Relaxed structures from a DFT study of these cases:
- bis(tert-butylimido)bis(dimethylamido)molybdenum adsorbed on a full inhibitor layer of bis(dimethylamino)dimethylsilane (bound by SiMe2(NMe2)2 + H* → SiC4H12N* + C2H7N; 2.1 per nm²) on amorphous SiO2 with 4.1 OH per nm²
- the reaction O-H* + Mo(NtBu)2(NMe2)2 → O-Mo(NtBu)2(NMe2)* + HNMe2 (Mo(NtBu)2(NMe2)2 = bis(tert-butylimido)bis(dimethylamido)molybdenum) at a full inhibitor layer of bis(dimethylamino)dimethylsilane (bound by SiMe2(NMe2)2 + H* → SiC4H12N* + C2H7N; 2.1 per nm²) on amorphous SiO2 with 4.1 OH per nm²
- the reaction O-[C4H12NSi]* + Mo(NtBu)2(NMe2)2 → O-Mo(NtBu)2(NMe2)* + [C4H12NSi]NMe2 (Mo(NtBu)2(NMe2)2 = bis(tert-butylimido)bis(dimethylamido)molybdenum) at a full inhibitor layer of bis(dimethylamino)dimethylsilane (bound by SiMe2(NMe2)2 + H* → SiC4H12N* + C2H7N; 2.1 per nm²) on amorphous SiO2 with 4.1 OH per nm²
- bis(tert-butylimido)bis(dimethylamido)molybdenum adsorbed on a full inhibitor layer of bis(dimethylamino)dimethylsilane (bound by SiMe2(NMe2)2 + H* → SiC4H12N* + C2H7N; 2.1 per nm²), less one molecule per cell, on amorphous SiO2 with 4.1 OH per nm²
- the reaction O-H* + Mo(NtBu)2(NMe2)2 → O-Mo(NtBu)2(NMe2)* + HNMe2 (Mo(NtBu)2(NMe2)2 = bis(tert-butylimido)bis(dimethylamido)molybdenum) at a full inhibitor layer of bis(dimethylamino)dimethylsilane (bound by SiMe2(NMe2)2 + H* → SiC4H12N* + C2H7N; 2.1 per nm²), less one molecule per cell, on amorphous SiO2 with 4.1 OH per nm²
- the reaction O-[C4H12NSi]* + Mo(NtBu)2(NMe2)2 → O-Mo(NtBu)2(NMe2)* + [C4H12NSi]NMe2 (Mo(NtBu)2(NMe2)2 = bis(tert-butylimido)bis(dimethylamido)molybdenum) at a full inhibitor layer of bis(dimethylamino)dimethylsilane (bound by SiMe2(NMe2)2 + H* → SiC4H12N* + C2H7N; 2.1 per nm²), less one molecule per cell, on amorphous SiO2 with 4.1 OH per nm²

They can include metastable forms and reference structures, such as a clean host or a free molecule. Learned potentials proposed many of the starting structures, and made any amorphous part.

A slab (C24H75MoN7O60Si32), relaxed in r2SCAN+rVV10 with the first 34 atoms held:
199
Lattice="12.0481 0 0 -0.1842 12.0409 0 0 0 32.5" pbc="T T F"
H 6.495 8.504 6
H 1.397 2.37 6.221
H 5.891 4.253 6.189
H 11.44 11.547 6.236
O 0.269 11.591 6.618
O 0.771 2.226 6.933
O 8.161 3.645 7.092
H 10.633 4.226 7.212
Si 6.606 3.958 7.436
Si 6.571 8.685 7.449
Si 0.771 0.764 7.654
O 7.192 10.182 7.744
H 2.94 4.14 7.884
Si 9.444 3.98 8.027
O 5.941 2.668 8.148
O 7.549 7.546 8.092
O 5.076 8.57 8.086
O 2.237 0.405 8.21
O 6.488 5.182 8.481
O 9.145 0.083 8.704
O 11.695 0.874 8.784
O 9.067 5.368 8.81
O 3.884 10.753 8.875
O 9.703 2.679 8.951
Si 7.654 6.183 8.968
Si 7.948 10.878 9.001
Si 3.326 0.06 9.347
Si 10.2 1.178 9.301
Si 4.285 9.267 9.312
O 8.806 9.659 9.647
O 2.968 8.441 9.835
O 6.863 11.426 10.101
O 5.329 9.28 10.562
O 2.308 11.819 10.685
Si 3.014 4.297 9.334
O 3.021 5.893 9.467
O 4.478 1.161 9.663
Si 5.376 2.513 9.684
O 4.381 3.739 9.992
O 1.792 3.614 10.163
O 7.321 6.458 10.52
Si 2.843 7.022 10.578
O 10.311 1.083 10.908
O 6.523 2.626 10.858
Si 9.205 9.474 11.206
O 1.389 6.775 11.267
O 10.692 10.023 11.417
O 11.727 3.225 11.584
O 4.127 7.029 11.589
Si 1.297 3.316 11.68
O 9.023 7.967 11.74
Si 7.093 11.471 11.704
O 9.037 3.138 11.911
Si 4.965 8.403 11.908
Si 10.458 2.304 11.967
Si 7.67 7.091 11.959
Si 2.009 0.309 12.13
O 7.914 0.844 12.097
Si 7.564 2.415 12.105
O 8.182 10.354 12.098
O 1.997 1.943 12.22
O 0.298 11.888 12.314
O 6.416 7.987 12.489
O 1.667 4.583 12.658
Si 1.126 6.127 12.739
Si 11.426 10.637 12.717
O 5.834 11.246 12.684
O 3.945 9.278 12.796
O 7.953 5.957 13.055
O 0.319 9.422 13.207
O 2.729 11.628 13.265
O 11.671 6.122 13.366
O 10.739 1.779 13.464
O 7.106 2.773 13.622
O 1.889 7.203 13.699
H 9.239 3.821 13.792
O 10.312 11.205 13.766
Si 3.361 10.278 13.924
Si 1.124 8.535 14.292
H 7.927 10.224 14.303
Si 5.942 11.258 14.336
H 4.588 7.193 14.358
Si 10.246 0.625 14.491
O 9.282 4.306 14.624
Si 8.519 5.74 14.562
O 6.167 0.723 14.844
O 8.719 0.968 14.848
H 5.178 4.14 14.758
O 2.299 9.477 14.847
Si 11.254 6.572 14.905
O 9.664 6.851 14.917
O 7.143 10.308 14.857
O 4.556 10.676 14.915
Si 7.328 1.844 15.011
H 5.895 8.22 14.989
C 5.119 7.505 15.26
O -0.01 7.961 15.29
H 1.694 3.464 15.375
H 3.772 4.721 15.642
H 1.634 0.587 15.732
C 4.834 4.502 15.732
O 7.375 5.835 15.664
O 11.126 0.603 15.84
H 2.555 6.562 15.801
H 10.257 9.529 15.79
H 4.397 8.022 15.894
O 11.692 5.496 16.01
Si 5.799 6.025 16.141
O 7.181 2.552 16.406
C 1.473 3.429 16.446
H 4.982 3.695 16.448
H 2.71 11.572 16.393
H 0.686 2.686 16.585
H 8.972 10.391 16.642
C 1.727 12.01 16.586
C 10.006 10.05 16.712
H 4.136 1.652 16.815
H 10.649 3.572 16.774
C 2.187 6.447 16.817
N 0.752 10.958 16.803
H 8.367 4.078 16.864
H 2.374 3.078 16.95
Si 0.922 5.107 16.997
Si 11.165 11.471 16.991
H 9.673 2.136 17.1
H 1.768 7.404 17.13
H 5.581 0.715 17.159
H 2.163 9.548 17.443
H 2.022 0.63 17.461
C 9.998 3.091 17.5
H 3.038 6.239 17.461
H 7.195 7.957 17.491
H 10.053 9.317 17.522
C 4.751 1.238 17.625
H 9.816 5.779 17.707
N 8.815 3.919 17.765
N 5.891 6.337 17.834
C 1.234 10.011 17.793
H 0.499 9.218 17.953
H 4.138 0.509 18.168
C 6.469 7.608 18.23
H 7.209 10.62 18.239
H 5.704 8.392 18.348
H 10.531 2.927 18.435
H 4.444 4.956 18.426
C 9.145 5.216 18.36
N 5.219 2.266 18.533
H 8.221 5.767 18.511
Mo 7.155 2.606 18.616
N 0.418 5.08 18.643
H 11.863 7.09 18.601
C 11.151 0.199 18.675
H 10.161 0.623 18.844
H 11.892 0.99 18.82
C 4.969 5.825 18.818
H 1.447 10.483 18.768
H 8.831 10.661 18.942
H 3.31 3.046 18.952
H 0.903 3.078 19.026
N 7.726 1.03 19.136
H 4.224 6.58 19.12
H 6.991 7.514 19.19
C 7.77 10.658 19.174
H 9.644 5.058 19.313
C 0.155 6.336 19.314
H 11.149 11.48 19.441
C 4.191 2.644 19.471
C 0.672 3.998 19.564
H 5.282 11.591 19.557
H 5.502 5.5 19.716
H 1.041 6.733 19.833
H 7.548 9.759 19.753
H 3.846 1.771 20.05
C 7.39 11.899 19.98
N 7.173 3.604 20.062
H 11.409 6.216 20.062
H 4.556 3.4 20.161
H 11.842 3.802 20.197
H 1.516 4.214 20.237
C 5.924 11.771 20.418
H 5.773 0.639 20.917
H 8.022 6.028 20.905
H 9.498 0.137 20.962
H 9.662 4.162 21.15
H 5.823 10.929 21.108
C 8.276 11.978 21.229
H 9.116 2.504 21.408
C 7.515 3.977 21.416
H 6.382 5.839 21.542
C 7.412 5.493 21.633
C 8.959 3.539 21.703
H 8.236 11.027 21.766
H 8.117 0.718 21.905
H 5.524 3.581 22.192
H 6.612 2.19 22.268
C 6.553 3.272 22.382
H 7.766 5.748 22.635
H 9.18 3.646 22.768
H 6.802 3.53 23.414

A slab (C24H75MoN7O60Si32), relaxed in r2SCAN+rVV10 with the first 34 atoms held:
199
Lattice="12.0481 0 0 -0.1842 12.0409 0 0 0 32.5" pbc="T T F"
H 6.495 8.504 6
H 1.397 2.37 6.221
H 5.891 4.253 6.189
H 11.44 11.547 6.236
O 0.269 11.591 6.618
O 0.771 2.226 6.933
O 8.161 3.645 7.092
H 10.633 4.226 7.212
Si 6.606 3.958 7.436
Si 6.571 8.685 7.449
Si 0.771 0.764 7.654
O 7.192 10.182 7.744
H 2.94 4.14 7.884
Si 9.444 3.98 8.027
O 5.941 2.668 8.148
O 7.549 7.546 8.092
O 5.076 8.57 8.086
O 2.237 0.405 8.21
O 6.488 5.182 8.481
O 9.145 0.083 8.704
O 11.695 0.874 8.784
O 9.067 5.368 8.81
O 3.884 10.753 8.875
O 9.703 2.679 8.951
Si 7.654 6.183 8.968
Si 7.948 10.878 9.001
Si 3.326 0.06 9.347
Si 10.2 1.178 9.301
Si 4.285 9.267 9.312
O 8.806 9.659 9.647
O 2.968 8.441 9.835
O 6.863 11.426 10.101
O 5.329 9.28 10.562
O 2.308 11.819 10.685
Si 3.019 4.295 9.336
O 3.013 5.892 9.467
O 4.477 1.162 9.665
Si 5.374 2.512 9.662
O 4.388 3.74 9.997
O 1.806 3.612 10.172
O 7.303 6.479 10.508
Si 2.839 7.021 10.578
O 6.6 2.636 10.733
O 10.357 1.078 10.91
Si 9.178 9.498 11.23
O 1.394 6.78 11.287
O 10.624 10.109 11.529
O 11.776 3.196 11.623
O 4.128 7.026 11.581
Si 1.339 3.309 11.698
O 9.019 7.974 11.733
Si 7.086 11.493 11.706
O 9.115 3.133 11.89
Si 7.669 7.095 11.945
Si 4.976 8.388 11.905
O 7.983 0.852 12.002
Si 10.519 2.261 12.011
Si 7.634 2.419 11.963
Si 2.016 0.312 12.132
O 8.113 10.33 12.115
O 2.06 1.944 12.228
O 0.298 11.931 12.348
O 6.409 7.964 12.514
O 1.703 4.586 12.667
O 5.839 11.386 12.728
Si 1.141 6.117 12.758
O 3.999 9.252 12.843
Si 11.405 10.71 12.813
O 7.932 5.923 13.002
O 0.339 9.475 13.202
O 2.75 11.604 13.235
O 7.03 2.783 13.409
O 11.686 6.099 13.387
O 10.779 1.789 13.529
H 4.983 5.409 13.628
H 9.369 3.889 13.683
O 1.896 7.202 13.721
Si 3.389 10.282 13.921
O 10.398 11.281 13.967
Si 1.123 8.547 14.263
Si 5.934 11.37 14.383
Si 8.509 5.722 14.501
H 4.917 3.942 14.599
O 9.269 4.287 14.559
C 4.734 5.017 14.618
H 8.028 10.577 14.593
Si 10.272 0.732 14.69
O 8.669 1.056 14.749
Si 7.31 1.944 14.802
H 3.664 5.182 14.769
O 9.604 6.888 14.811
O 2.306 9.484 14.84
O 6.134 0.838 14.934
Si 11.195 6.619 14.883
O 7.135 10.431 14.921
O 4.562 10.723 14.92
H 5.945 8.216 15.077
O -0.045 7.997 15.238
H 1.766 3.797 15.412
O 7.354 5.723 15.615
H 4.324 7.919 15.723
H 1.44 0.989 15.765
H 2.398 11.692 15.821
H 7.439 3.848 15.939
Si 5.707 5.909 15.918
C 5.389 7.729 15.88
O 7.072 2.958 16.016
H 0.167 10.869 16.009
O 10.927 0.79 16.136
O 11.515 5.602 16.072
H 3.155 1.269 16.168
H 2.431 6.723 16.157
C 2.308 0.591 16.29
H 0.53 2.921 16.321
C 1.354 3.634 16.414
H 8.723 8.771 16.571
H 4.397 3.527 16.822
H 5.67 8.23 16.807
H 1.091 9.646 16.922
C 0.223 10.308 16.938
H 2.134 3.184 17.019
H 11.375 9.696 17.013
Si 0.697 5.212 17.098
C 2.001 6.545 17.145
H 3.25 10.111 17.064
N 5.388 5.258 17.469
H 1.589 7.489 17.512
H 10.075 8.223 17.579
C 9.007 8.445 17.572
H 6.842 10.06 17.559
H 7.085 0.172 17.657
C 4.696 4.022 17.743
H 2.832 6.264 17.798
H 8.474 7.518 17.796
H 6.699 1.863 17.945
H 8.345 3.472 17.858
H 4.757 10.369 17.924
N 8.737 1.41 17.961
H 10.058 3.049 17.953
Si 1.959 0.231 18.068
Mo 10.317 0.242 18.142
H 10.083 5.597 18.124
C 3.678 10.253 18.053
N 0.286 11.228 18.085
C 7.365 1.051 18.234
N 9.305 10.754 18.206
C 9.059 2.776 18.308
H 5.332 3.326 18.305
H 3.795 4.204 18.349
H 6.457 6.782 18.432
H 3.51 9.327 18.629
C 8.656 9.525 18.601
C 7.147 9.769 18.564
N -0.016 5.041 18.665
C 5.901 5.877 18.671
N 3.111 11.407 18.723
H 0.853 2.321 18.84
H 6.623 8.852 18.841
C 10.75 5.638 18.984
C 1.672 1.687 19.181
H 2.583 2.29 19.237
H 6.579 5.2 19.211
H 1.208 9.686 19.231
H 7.195 0.831 19.3
H 10.846 6.69 19.295
C 0.37 10.39 19.3
H 6.863 10.55 19.268
H 9.048 2.931 19.399
H 5.09 6.153 19.363
H 11.496 9.829 19.419
H 1.848 4.628 19.553
N 10.707 0.745 19.791
C 0.896 5.105 19.794
H 10.274 5.098 19.811
C 9.035 9.08 20.017
H 1.105 6.142 20.105
H 10.085 8.802 20.096
C 3.61 11.533 20.074
H 4.706 11.601 20.073
H 1.42 1.36 20.191
H 0.506 11.013 20.179
H 8.441 8.203 20.29
H 3.409 0.387 20.559
H 0.476 4.576 20.656
H 8.829 9.873 20.736
H 3.338 10.663 20.694
H 8.456 1.668 21.012
H 10.523 3.123 21.017
C 10.504 0.961 21.203
H 8.414 11.957 21.175
H 0.041 2.43 21.443
C 9.001 0.871 21.517
C 11.015 2.35 21.608
H 10.751 10.939 21.753
H 0.087 12.035 21.926
C 11.053 11.946 22.043
H 8.832 0.961 22.593
H 10.813 2.534 22.666
H 11.005 0.048 23.1

A slab (C18H57MoN5O60Si31), relaxed in r2SCAN+rVV10 with the first 34 atoms held:
172
Lattice="12.0481 0 0 -0.1842 12.0409 0 0 0 32.5" pbc="T T F"
H 6.495 8.504 6
H 1.397 2.37 6.221
H 5.891 4.253 6.189
H 11.44 11.547 6.236
O 0.269 11.591 6.618
O 0.771 2.226 6.933
O 8.161 3.645 7.092
H 10.633 4.226 7.212
Si 6.606 3.958 7.436
Si 6.571 8.685 7.449
Si 0.771 0.764 7.654
O 7.192 10.182 7.744
H 2.94 4.14 7.884
Si 9.444 3.98 8.027
O 5.941 2.668 8.148
O 7.549 7.546 8.092
O 5.076 8.57 8.086
O 2.237 0.405 8.21
O 6.488 5.182 8.481
O 9.145 0.083 8.704
O 11.695 0.874 8.784
O 9.067 5.368 8.81
O 3.884 10.753 8.875
O 9.703 2.679 8.951
Si 7.654 6.183 8.968
Si 7.948 10.878 9.001
Si 3.326 0.06 9.347
Si 10.2 1.178 9.301
Si 4.285 9.267 9.312
O 8.806 9.659 9.647
O 2.968 8.441 9.835
O 6.863 11.426 10.101
O 5.329 9.28 10.562
O 2.308 11.819 10.685
Si 3.022 4.301 9.334
O 3.023 5.896 9.473
O 4.475 1.164 9.663
Si 5.37 2.514 9.666
O 4.391 3.746 9.992
O 1.813 3.607 10.164
O 7.317 6.459 10.522
Si 2.847 7.026 10.584
O 6.563 2.635 10.779
O 10.349 1.075 10.898
Si 9.186 9.483 11.221
O 1.406 6.789 11.294
O 10.663 10.035 11.481
O 11.754 3.245 11.561
O 4.126 7.043 11.597
Si 1.322 3.317 11.683
O 9.01 7.971 11.741
Si 7.092 11.494 11.706
O 9.086 3.155 11.844
Si 10.502 2.304 11.937
Si 4.969 8.408 11.922
O 7.981 0.858 12.009
Si 7.619 2.421 11.991
Si 7.666 7.088 11.965
Si 2.008 0.299 12.134
O 8.144 10.348 12.108
O 1.999 1.933 12.221
O 0.308 11.856 12.326
O 6.406 7.968 12.515
O 1.699 4.582 12.659
O 5.844 11.385 12.728
Si 1.161 6.124 12.761
Si 11.431 10.623 12.775
O 3.999 9.272 12.877
O 7.953 5.957 13.061
O 0.318 9.389 13.242
O 2.734 11.618 13.264
O 10.774 1.782 13.423
O 11.7 6.133 13.364
O 7.095 2.768 13.481
H 9.356 3.876 13.589
H 5.049 5.348 13.73
O 1.928 7.188 13.742
O 10.38 11.215 13.874
Si 3.367 10.295 13.966
Si 1.138 8.51 14.326
Si 5.935 11.352 14.387
Si 10.309 0.678 14.519
O 9.334 4.235 14.485
Si 8.569 5.667 14.535
H 7.985 10.447 14.45
O 8.73 0.963 14.749
H 5.025 3.865 14.674
C 4.814 4.934 14.715
Si 7.396 1.889 14.849
H 3.742 5.062 14.871
Si 11.282 6.532 14.917
O 9.686 6.786 14.926
O 2.28 9.505 14.887
O 7.122 10.372 14.872
O 4.548 10.755 14.948
O 6.196 0.81 14.961
H 5.841 8.062 15.027
O 0.015 7.919 15.333
O 7.435 5.603 15.666
O 11.135 0.832 15.868
H 2.104 3.315 15.894
O 11.722 5.393 15.949
Si 5.802 5.819 16.013
C 5.525 7.648 15.987
H 7.617 3.714 16.123
H 2.567 6.424 16.066
H 4.471 7.893 16.135
O 7.327 2.793 16.17
H 8.681 9.033 16.354
H 0.565 2.669 16.468
C 1.406 3.312 16.738
H 6.101 8.177 16.748
H 4.5 3.432 16.93
Si 0.795 5.02 17.102
C 2.163 6.285 17.07
H 10.165 8.565 17.197
C 9.098 8.756 17.322
H 1.546 9.832 17.305
H 1.794 7.253 17.415
H 6.993 10.514 17.479
H 1.919 2.857 17.588
N 5.51 5.16 17.564
H 2.779 12.013 17.599
Mo 10.931 0.297 17.749
H 3.002 5.994 17.709
H 8.614 7.832 17.65
C 4.907 3.873 17.837
H 10.197 5.846 17.933
N 9.574 11.053 17.891
H 8.292 1.459 18.201
H 5.634 3.164 18.254
C 8.877 9.875 18.341
C 1.384 9.77 18.381
N 0.253 11.917 18.415
H 6.525 6.736 18.516
C 7.384 10.212 18.45
H 4.086 3.98 18.562
N -0.021 5.094 18.627
H 0.444 9.244 18.561
C 2.648 11.914 18.677
C 6.067 5.774 18.752
C 10.849 5.918 18.804
H 2.201 9.193 18.821
H 6.825 9.338 18.797
N 10.261 1.697 18.919
C 8.829 1.922 19.025
H 8.617 2.998 18.99
H 11.089 6.981 18.966
C 1.343 11.172 18.993
H 2.819 0.872 19.118
H 3.503 11.366 19.082
H 6.839 5.139 19.212
H 7.23 11.024 19.163
H 5.29 5.949 19.509
H 1.713 4.48 19.645
H 10.485 9.237 19.646
H 10.279 5.581 19.681
C 9.421 9.466 19.713
C 0.845 5.13 19.79
H 0.004 2.216 19.874
H 8.441 1.526 19.975
C 10.979 2.301 20.022
H 1.218 6.143 20.013
H 10.725 3.363 20.09
H 8.897 8.58 20.081
H 9.287 10.278 20.431
C 1.131 11.087 20.508
H 0.314 4.773 20.681
H 0.198 10.568 20.731
H 1.266 0.046 20.943
H 10.705 1.82 20.973
H 1.956 10.545 20.975

A molecule (C6H18N2Si), relaxed in r2SCAN+rVV10:
27
C6H18N2Si
Si -0.045 0.466 -0.33
C -0.725 2.12 0.223
H 0.076 2.863 0.191
H -1.532 2.487 -0.415
H -1.098 2.084 1.25
C 0.464 0.6 -2.125
H -0.424 0.79 -2.733
H 0.921 -0.323 -2.49
H 1.163 1.419 -2.312
C 2.701 0.227 0.18
N 1.336 -0.047 0.567
C 1.211 -0.345 1.98
H 2.773 0.399 -0.893
H 3.115 1.108 0.695
H 3.35 -0.624 0.426
H 0.172 -0.566 2.227
H 1.548 0.49 2.614
H 1.816 -1.221 2.246
C -2.681 -0.443 -0.032
N -1.262 -0.721 -0.04
C -0.974 -2.125 -0.252
H -3.183 -1.029 0.749
H -2.869 0.61 0.171
H -3.164 -0.697 -0.988
H -1.44 -2.737 0.53
H 0.102 -2.296 -0.218
H -1.352 -2.488 -1.22

A slab (C20H64MoN6O60Si31), relaxed in r2SCAN+rVV10 with the first 34 atoms held:
182
Lattice="12.0481 0 0 -0.1842 12.0409 0 0 0 30" pbc="T T F"
H 6.495 8.504 6
H 1.397 2.37 6.221
H 5.891 4.253 6.189
H 11.44 11.547 6.236
O 0.269 11.591 6.618
O 0.771 2.226 6.933
O 8.161 3.645 7.092
H 10.633 4.226 7.212
Si 6.606 3.958 7.436
Si 6.571 8.685 7.449
Si 0.771 0.764 7.654
O 7.192 10.182 7.744
H 2.94 4.14 7.884
Si 9.444 3.98 8.027
O 5.941 2.668 8.148
O 7.549 7.546 8.092
O 5.076 8.57 8.086
O 2.237 0.405 8.21
O 6.488 5.182 8.481
O 9.145 0.083 8.704
O 11.695 0.874 8.784
O 9.067 5.368 8.81
O 3.884 10.753 8.875
O 9.703 2.679 8.951
Si 7.654 6.183 8.968
Si 7.948 10.878 9.001
Si 3.326 0.06 9.346
Si 10.2 1.178 9.301
Si 4.285 9.267 9.312
O 8.806 9.659 9.647
O 2.968 8.441 9.835
O 6.863 11.426 10.101
O 5.329 9.28 10.562
O 2.308 11.819 10.685
Si 3.019 4.294 9.33
O 3.001 5.888 9.476
O 4.471 1.164 9.661
Si 5.365 2.514 9.663
O 4.39 3.749 9.99
O 1.812 3.574 10.139
O 7.312 6.459 10.521
Si 2.844 7.026 10.581
O 6.555 2.62 10.775
O 10.339 1.079 10.899
Si 9.19 9.482 11.223
O 1.397 6.807 11.287
O 11.736 3.263 11.527
O 10.66 10.031 11.528
O 4.128 7.034 11.586
Si 1.306 3.307 11.657
O 9.007 7.968 11.732
Si 7.092 11.487 11.707
O 9.058 3.163 11.833
Si 10.482 2.329 11.915
Si 4.965 8.401 11.919
O 7.967 0.853 12.037
Si 7.598 2.417 11.997
Si 7.661 7.092 11.962
Si 2.002 0.282 12.141
O 8.148 10.346 12.109
O 1.959 1.919 12.218
O 0.317 11.81 12.364
O 6.403 7.971 12.517
O 1.702 4.581 12.614
Si 1.165 6.122 12.746
O 5.848 11.344 12.727
Si 11.404 10.616 12.841
O 3.979 9.259 12.862
O 7.965 5.969 13.059
O 2.744 11.612 13.269
O 10.763 1.823 13.402
O 11.708 6.107 13.361
O 0.223 9.357 13.373
O 7.057 2.774 13.476
H 9.3 3.876 13.59
O 1.932 7.176 13.734
O 10.354 11.267 13.913
Si 3.364 10.276 13.965
Si 1.138 8.47 14.377
H 7.975 10.337 14.412
Si 5.953 11.308 14.384
Si 10.317 0.744 14.533
O 9.279 4.23 14.489
Si 8.563 5.687 14.537
O 8.756 1.077 14.825
O 6.227 0.767 14.946
Si 7.361 1.917 14.859
Si 11.295 6.461 14.922
O 9.709 6.781 14.934
O 2.281 9.488 14.892
O 7.136 10.327 14.884
O 4.562 10.714 14.938
H 1.35 2.87 14.959
H 2.468 4.2 15.281
H 4.551 6.49 15.309
H 5.416 8.028 15.34
O 0.09 7.783 15.411
O 7.416 5.655 15.653
O 11.236 0.869 15.828
C 1.822 3.456 15.752
O 11.641 5.243 15.895
C 5.061 7.202 15.963
H 7.266 3.805 16.054
O 7.18 2.844 16.155
H 11.308 1.743 16.33
H 2.465 2.782 16.322
H 4.332 7.612 16.667
H 3.344 0.161 16.786
Si 0.533 4.261 16.807
Si 6.521 6.457 16.831
H 11.756 9.967 16.757
H 7.842 8.519 16.852
H 9.703 4.002 17.007
H 4.786 1.149 17.075
H 4.134 4.956 17.155
N 11.51 3.014 17.432
C 3.898 0.721 17.542
H 5.053 3.481 17.51
H 4.592 10.117 17.515
H 0.606 11.33 17.455
C 7.649 7.725 17.579
C -0.124 10.553 17.671
C 10.155 3.424 17.81
H 1.758 6.157 17.808
H 5.959 11.205 17.814
H 3.268 1.534 17.909
C 4.831 4.497 17.857
H 8.616 7.305 17.867
H 10.968 11.039 17.913
H 9.535 2.537 17.971
N 6.032 5.298 17.986
H 11.382 7.983 18.05
H 1.067 1.873 18.208
C 1.234 5.278 18.193
C 5.063 10.761 18.258
C 0.07 2.21 18.499
H 7.197 8.183 18.461
H 11.514 1.317 18.68
H 7.277 3.745 18.713
H 10.145 4.019 18.735
C 4.092 11.852 18.715
H 4.324 4.419 18.828
H 1.938 4.711 18.805
H 0.437 5.642 18.847
N 0.33 9.7 18.751
C 6.945 4.759 18.975
C 11.489 8.578 18.97
H 7.826 5.394 19.076
H 5.364 10.153 19.113
H 3.55 6.791 19.243
N 2.883 11.258 19.223
H 10.483 8.918 19.258
H 5.826 1.139 19.448
H 0.148 2.768 19.442
H 4.72 8.087 19.511
C 4.923 0.651 19.824
H 11.874 7.934 19.761
H 6.458 4.704 19.958
C 4.198 7.256 19.986
Mo 1.743 10.193 20.028
H 4.231 1.421 20.171
H 4.937 6.519 20.309
H 5.189 0.019 20.673
H 1.612 1.064 20.725
N 2.398 8.71 20.715
H 1.963 6.114 21.1
C 3.373 7.757 21.174
N 1.021 11.223 21.545
C 1.164 0.627 21.616
H 0.131 0.994 21.701
H 4.818 9.266 21.733
C 2.633 6.58 21.824
H 3.343 5.829 22.178
C 4.289 8.433 22.199
H 1.714 0.992 22.497
H 5.023 7.724 22.589
H 2.039 6.926 22.672
H 0.562 9.525 22.685
C 0.501 10.61 22.75
H 11.498 10.887 22.915
H 3.702 8.824 23.032
H 1.069 10.939 23.633
